Relaxed crystal structures

Bi3InTa4O16 (P1), relaxed in r2SCAN:
{"group": "P1", "cell": {"a": 5.472, "b": 7.705, "c": 7.649, "alpha": 101.53, "beta": 92.48, "gamma": 90.76}, "sites": [["Bi", "1a", 0, 0, 0], ["Bi", "1a", 0.0399, 0.4874, 0.9434], ["Bi", "1a", 0.5339, 0.7375, 0.7045], ["In", "1a", 0.5663, 0.2466, 0.6493], ["Ta", "1a", 0.0381, 0.938, 0.5003], ["Ta", "1a", 0.0585, 0.4324, 0.4807], ["Ta", "1a", 0.503, 0.8035, 0.1697], ["Ta", "1a", 0.5316, 0.303, 0.1474], ["O", "1a", 0.1329, 0.675, 0.5012], ["O", "1a", 0.192, 0.8975, 0.2681], ["O", "1a", 0.2404, 0.2465, 0.995], ["O", "1a", 0.2803, 0.8009, 0.9305], ["O", "1a", 0.2771, 0.4327, 0.7117], ["O", "1a", 0.347, 0.0137, 0.6253], ["O", "1a", 0.3628, 0.3231, 0.3829], ["O", "1a", 0.4224, 0.558, 0.1527], ["O", "1a", 0.5867, 0.0624, 0.1553], ["O", "1a", 0.7207, 0.8275, 0.3706], ["O", "1a", 0.7168, 0.2862, 0.9218], ["O", "1a", 0.7372, 0.7479, 0.9792], ["O", "1a", 0.8029, 0.4847, 0.6606], ["O", "1a", 0.8545, 0.4011, 0.2671], ["O", "1a", 0.8653, 0.928, 0.7198], ["O", "1a", 0.9151, 0.1717, 0.5035]]}

Bi3InTa4O16 (P2), relaxed in r2SCAN:
{"group": "P2", "cell": {"a": 11.504, "b": 4.983, "c": 5.646, "beta": 92.94}, "sites": [["In", "1a", 0, 0.2167, 0], ["Bi", "1b", 0, 0.7816, 0.5], ["Bi", "1c", 0.5, 0.2733, 0], ["Bi", "1d", 0.5, 0.7209, 0.5], ["Ta", "2e", 0.2486, 0.2427, 0.3954], ["Ta", "2e", 0.7548, 0.7401, 0.1058], ["O", "2e", 0.1027, 0.9294, 0.8292], ["O", "2e", 0.4014, 0.5843, 0.8287], ["O", "2e", 0.9068, 0.099, 0.664], ["O", "2e", 0.6029, 0.4181, 0.6831], ["O", "2e", 0.6961, -0.0305, 0.8598], ["O", "2e", 0.8325, 0.4656, 0.9319], ["O", "2e", 0.3081, 1.0232, 0.6385], ["O", "2e", 0.1984, 0.5349, 0.5792]]}

Li5TaO5 (C2/m), relaxed in r2SCAN:
{"group": "C2/m", "cell": {"a": 9.709, "b": 3.993, "c": 5.794, "beta": 108.64}, "sites": [["Li", "2a", 0, 0, 0], ["Li", "4i", 0.2856, 0, 0.1535], ["Li", "4i", 0.3081, 0, 0.6393], ["Ta", "2c", 0, 0, 0.5], ["O", "2d", 0, 0.5, 0.5], ["O", "4i", 0.1459, 0, 0.3265], ["O", "4i", 0.1569, 0, 0.8177]]}

TiTaSbO6 (P-1), relaxed in r2SCAN:
{"group": "P-1", "cell": {"a": 4.837, "b": 5.507, "c": 8.65, "alpha": 91.55, "beta": 106.26, "gamma": 90.38}, "sites": [["Ti", "2i", 0.0643, 0.3274, 0.1528], ["Ta", "2i", 0.4138, 0.1752, 0.8482], ["Sb", "2i", 0.2981, 0.7424, 0.4991], ["O", "2i", 0.0945, 0.9244, 0.7772], ["O", "2i", 0.1741, 0.4311, 0.7743], ["O", "2i", 0.2214, 0.6527, 0.0606], ["O", "2i", 0.3424, 0.1514, 0.063], ["O", "2i", 0.3502, 0.4161, 0.3625], ["O", "2i", 0.4863, 0.0865, 0.6365]]}
